Relaxed structures: NiAl(110) on VN(110) (rock salt structure)

The metal film is strained to fit the substrate, and the learned potential PET-MAD placed it. DFT then relaxed the substrate's upper half and the film's two nearest planes, with the rest of the film rigid.

The substrate's slab alone (18 N and 18 V atoms), relaxed in r2SCAN+rVV10:
36
Lattice="2.894 4.0927 0 -5.788 4.0927 0 0 0 26.3166" pbc="T T F"
N -4.336 4.094 5.5
N -1.442 4.094 5.5
N 1.452 4.094 5.5
V -1.443 2.047 5.753
V -4.337 6.14 5.753
V -1.443 6.14 5.753
V -5.78 4.089 6.801
V -2.886 4.089 6.801
V 0.008 4.089 6.801
N 0.003 2.043 6.971
N -2.891 6.136 6.971
N 0.003 6.136 6.971
V -1.447 2.046 8.432
V 1.447 2.046 8.432
N -4.341 4.093 8.432
N -1.447 4.093 8.432
N 1.447 4.093 8.432
V -1.447 6.139 8.432
V 0.004 0.139 9.794
V -0.004 3.919 9.787
V -2.934 4.103 9.835
N -0.005 2.034 9.905
N 0.014 6.091 9.861
N -2.892 6.183 9.898
N -4.3 4.146 11.326
N -1.45 4.094 11.295
N 1.456 4.068 11.307
V -1.545 2.026 11.449
V -1.307 6.166 11.413
V -4.173 6.185 11.644
V 0.056 0.172 12.513
V -0.02 4.049 12.52
V -2.854 3.738 12.591
N 0.013 2.067 12.8
N -2.817 6.186 12.754
N 0.009 5.954 12.941

The substrate's slab alone (18 N and 18 V atoms), relaxed in r2SCAN+rVV10:
36
Lattice="2.894 4.0927 0 -5.788 4.0927 0 0 0 26.3166" pbc="T T F"
N -4.336 4.094 5.5
N -1.442 4.094 5.5
N 1.452 4.094 5.5
V -1.443 2.047 5.753
V -4.337 6.14 5.753
V -1.443 6.14 5.753
V -5.78 4.089 6.801
V -2.886 4.089 6.801
V 0.008 4.089 6.801
N 0.003 2.043 6.971
N -2.891 6.136 6.971
N 0.003 6.136 6.971
V -1.447 2.046 8.432
V 1.447 2.046 8.432
N -4.341 4.093 8.432
N -1.447 4.093 8.432
N 1.447 4.093 8.432
V -1.447 6.139 8.432
V -2.893 4.086 9.807
V 0.001 4.086 9.807
V -2.893 8.179 9.807
N -0.001 2.042 9.898
N -2.895 6.134 9.898
N -0.001 6.134 9.898
N -4.343 4.089 11.312
N -1.449 4.089 11.312
N 1.445 4.089 11.312
V -1.452 2.043 11.513
V 1.442 2.043 11.513
V -1.452 6.136 11.513
V -2.897 4.09 12.535
V -0.003 4.09 12.535
V 2.891 4.09 12.535
N -0.004 2.044 12.807
N -2.898 6.136 12.807
N -0.004 6.136 12.807

The strained film alone (12 Al and 12 Ni atoms), relaxed in r2SCAN+rVV10:
24
Lattice="2.894 4.0927 0 -5.788 4.0927 0 0 0 26.3166" pbc="T T F"
Al 0.898 1.303 14.839
Al -0.067 4.032 14.839
Al -1.032 6.76 14.839
Ni -1.514 1.985 15.006
Ni 2.345 3.35 15.006
Ni -2.478 4.714 15.006
Ni 0.415 2.668 16.927
Al -1.996 3.35 16.898
Ni -4.408 4.032 16.927
Al 1.862 4.714 16.898
Ni -0.549 5.396 16.927
Al -2.961 6.078 16.898
Al 0.898 1.304 18.897
Ni -1.513 1.986 18.897
Ni 2.345 3.35 18.897
Al -0.066 4.032 18.897
Ni -2.478 4.715 18.897
Al -1.031 6.761 18.897
Ni 0.416 2.668 20.917
Al -1.996 3.35 20.917
Ni -4.407 4.032 20.917
Al 1.863 4.715 20.917
Ni -0.549 5.397 20.917
Al -2.96 6.079 20.917
